Computed properties of Ag2GaO4 (I41/a)

Ag2GaO4 was built from Cu2InO4 (I41/a; itself a constructed crystal) by replacing Cu by Ag, then replacing In by Ga.

How was it computed?
We optimised the atoms and lattice with plane-wave r2SCAN in VASP, keeping the symmetry. For comparison we relaxed it with the machine-learned potential MACE-MPA-0.

Computing times, on virtual CPUs of a shared Intel Xeon server
Method | k-points | One run
r2SCAN (VASP) | 7×7×7 | 4.7 min on 4 CPUs
rMS-RPBEl (VASP) | 7×7×7 | 3.9 min on 8 CPUs
MACE-MPA-0 | n/a | under 1 s on 1 CPU
One run is the wall time to compute the 14-atom cell from scratch, at fixed geometry with those k-points, plus any analysis of its bands, orbitals and charges, which differs between methods.

A machine-learned potential finds that this structure, once disturbed, distorts and gains at least 32 meV per atom. The density of states is a broadened average over interpolated bands, and can be 20% or more from the value at the Fermi level itself. A review of the runs doubts the density of states, as the average over energy may be far from the value at the Fermi level itself, and can even change the other way.

What does the calculation predict?
Property | Method and value
Formation energy (eV/atom) | r2SCAN gives −0.667, MACE-MPA-0 gives −0.681
Volume per atom (Å³) | r2SCAN gives 11.51, MACE-MPA-0 gives 11.95
Density of states within 0.4 eV of E_F (states/eV per atom) | r2SCAN gives 0.50

It has no band gap in r2SCAN, and the states at the Fermi level are mainly O p and Ag d. The hybrid HSE06 in the program VASP has no result, as it failed a test of convergence.

What is known of its stability?
At 0 K, MACE-MPA-0 finds it unstable, with imaginary vibration at the zone centre (down to 67i cm⁻¹).

Where are the atoms?
The crystal is tetragonal (I41/a). Its primitive cell in POSCAR format:
Ag2GaO4
1.0
-2.7603 2.7603 5.2851
2.7603 -2.7603 5.2851
2.7603 2.7603 -5.2851
O Ag Ga
8 4 2
Direct
0.2914 0.1612 0.5294
0.4586 0.0888 0.9706
0.9112 0.8818 0.3699
0.8388 0.3682 0.1301
0.6318 0.762 0.4706
0.1182 0.488 0.0294
0.512 0.5414 0.6301
0.238 0.7086 0.8699
0.375 0.125 0.25
0.875 0.125 0.25
0.875 0.125 0.75
0.875 0.625 0.75
0.25 0.75 0.5
0.5 0.5 0